Relaxed crystal structures

MnCl2 (R-3m), relaxed in r2SCAN+rVV10:
{"group": "R-3m", "cell": {"a": 3.659, "c": 17.454}, "sites": [["Mn", "3a", 0, 0, 0], ["Cl", "6c", 0, 0, 0.2536]]}

MnCl3 (C2/c), relaxed in r2SCAN+rVV10:
{"group": "I2/a", "cell": {"a": 8.704, "b": 5.916, "c": 6.603, "beta": 94.29}, "sites": [["Mn", "4a", 0, 0, 0], ["Cl", "4e", 0.25, 0.1577, 0], ["Cl", "8f", 0.9243, 0.1857, 0.6675]]}

MnCl3 (P31), relaxed in r2SCAN+rVV10:
{"group": "P3_1", "cell": {"a": 6.024, "c": 8.42}, "sites": [["Mn", "3a", 0.2242, 0.1171, 0], ["Cl", "3a", 0.5265, 0.1073, 0.1539], ["Cl", "3a", 0.1989, 0.4133, 0.169], ["Cl", "3a", 0.8678, 0.7979, 0.1714]]}

MnBr3 (P31), relaxed in r2SCAN+rVV10:
{"group": "P3_1", "cell": {"a": 6.416, "c": 8.962}, "sites": [["Mn", "3a", 0.2149, 0.1108, 0], ["Br", "3a", 0.5252, 0.1045, 0.1517], ["Br", "3a", 0.1985, 0.4156, 0.1664], ["Br", "3a", 0.8636, 0.7906, 0.1666]]}

MnCoSb (F-43m), relaxed in r2SCAN+rVV10:
{"group": "F-43m", "cell": {"a": 5.818}, "sites": [["Mn", "4a", 0, 0, 0], ["Sb", "4b", 0.5, 0.5, 0.5], ["Co", "4c", 0.25, 0.25, 0.25]]}

MnFeCoSi (F-43m), relaxed in r2SCAN+rVV10:
{"group": "F-43m", "cell": {"a": 5.549}, "sites": [["Mn", "4a", 0, 0, 0], ["Si", "4b", 0.5, 0.5, 0.5], ["Co", "4c", 0.25, 0.25, 0.25], ["Fe", "4d", 0.75, 0.75, 0.75]]}

Mn3Cl8 (P2), relaxed in r2SCAN+rVV10:
{"group": "P2", "cell": {"a": 5.727, "b": 6.974, "c": 6.154, "beta": 93.93}, "sites": [["Mn", "1a", 0, 0, 0], ["Mn", "1a", 0, 0.4985, 0], ["Mn", "1d", 0.5, 0.7476, 0.5], ["Cl", "2e", 0.2151, 0.27, 0.8454], ["Cl", "2e", 0.2281, 0.7351, 0.8465], ["Cl", "2e", 0.2763, 0.5106, 0.3415], ["Cl", "2e", 0.2778, 0.9878, 0.3398]]}

MnCl3 (Cc), relaxed in r2SCAN+rVV10:
{"group": "Cc", "cell": {"a": 6.149, "b": 10.4, "c": 5.928, "beta": 110.53}, "sites": [["Mn", "4a", 0, 0.9124, 0], ["Cl", "4a", 0.2228, 0.7563, 0.2407], ["Cl", "4a", 0.768, 0.0693, 0.7343], ["Cl", "4a", 0.2261, 0.9122, 0.7716]]}

MnCl3 (Cc), relaxed in r2SCAN+U:
{"group": "Cc", "cell": {"a": 6.502, "b": 10.573, "c": 6.054, "beta": 112.05}, "sites": [["Mn", "4a", 0, 0.9128, 0], ["Cl", "4a", 0.2046, 0.7549, 0.2369], ["Cl", "4a", 0.7782, 0.0659, 0.7288], ["Cl", "4a", 0.2172, 0.9104, 0.7811]]}

MnI2 (I-42d), relaxed in r2SCAN+rVV10:
{"group": "I-42d", "cell": {"a": 6.203, "c": 11.904}, "sites": [["Mn", "4a", 0, 0, 0], ["I", "8d", 0.2616, 0.25, 0.125]]}
